Relaxed surfaces of Pt3GeAl5 (P3m1)

Miller indices refer to the conventional cell with roughly a = 4.2 Å, c = 10.2 Å. A slab's termination, or an adsorbate's site, needn't be the most stable one. Unless it was free, the lattice is the bulk crystal's, which may come from another functional.

A (0001) slab (10 Al, 2 Ge and 6 Pt atoms), relaxed in r2SCAN with the first 10 atoms held:
18
Lattice="4.1723 0 0 -2.0861 3.6133 0 0 0 32.991" pbc="T T F"
Pt 0 2.409 11.36
Al 0 0 12.254
Al 0 2.409 13.904
Pt 0 0 14.798
Al 2.086 1.204 15.628
Ge 0 0 17.363
Pt 2.086 1.204 18.212
Al 0 2.409 19.061
Al 2.086 1.204 20.776
Pt 0 2.409 21.613
Ge 0 0 7.214
Pt 2.086 1.204 7.96
Al 0 2.409 8.805
Al 2.086 1.204 10.469
Al 0 0 22.44
Al 0 2.409 24.166
Pt 0 0 24.963
Al 2.086 1.204 25.558

A (10-11) slab (15 Al, 3 Ge and 9 Pt atoms), relaxed in r2SCAN with the first 9 atoms held:
27
Lattice="4.1723 0 0 2.0861 10.8711 0 0 0 22.7484" pbc="T T F"
Al 4.172 2.428 10.523
Al 2.086 6.078 10.532
Al 4.172 9.661 10.518
Pt 2.086 1.227 11.377
Pt 4.172 4.834 11.371
Pt 2.086 8.477 11.378
Ge 4.172 0.026 12.231
Al 2.086 3.645 12.229
Al 4.172 7.234 12.217
Al 4.172 0.023 7.361
Al 2.087 3.632 7.385
Al 4.173 7.272 7.434
Pt 4.174 2.437 7.996
Pt 2.087 6.052 8.028
Pt 4.173 9.682 8.023
Ge 2.088 1.233 8.803
Al 4.174 4.843 8.8
Al 2.086 8.467 8.797
Al 4.171 4.868 13.938
Al 2.085 8.471 13.935
Al 2.085 1.166 13.953
Pt 2.086 3.613 14.716
Pt 4.172 7.278 14.736
Pt 2.085 10.86 14.749
Al 4.173 2.415 15.33
Al 2.086 6.04 15.324
Ge 4.171 9.658 15.571

A (10-12) slab (20 Al, 4 Ge and 12 Pt atoms), relaxed in r2SCAN with the first 14 atoms held:
36
Lattice="4.1723 0 0 0 12.5439 0 0 0 26.0162" pbc="T T F"
Al 2.086 4.226 11.064
Ge 0 10.484 11.054
Pt 0 2.802 11.534
Al 2.086 1.424 12.036
Al 0 7.678 12.024
Pt 2.086 6.306 12.53
Al 0 4.882 12.999
Al 2.086 11.178 13.017
Pt 0 9.791 13.512
Al 0 2.145 14.017
Ge 2.086 8.403 14.008
Pt 2.086 0.72 14.487
Al 2.086 5.597 14.977
Al 0 11.887 14.989
Al 2.086 2.509 7.545
Pt 0 1.199 7.74
Ge 2.086 12.28 7.98
Al 0 6.162 8.442
Pt 2.086 4.804 8.637
Al 0 3.402 9.053
Al 2.086 9.781 9.093
Pt 0 8.39 9.591
Al 2.086 7.009 10.033
Al 0 0.678 10.125
Pt 2.086 11.893 10.595
Pt 0 4.222 15.44
Al 2.086 2.832 15.914
Al 0 9.043 15.974
Pt 2.086 7.664 16.469
Al 2.086 0.092 16.96
Ge 0 6.319 17.037
Pt 0 11.234 17.394
Al 2.086 9.873 17.635
Al 0 3.667 17.925
Pt 2.086 2.254 18.298
Al 0 0.926 18.586
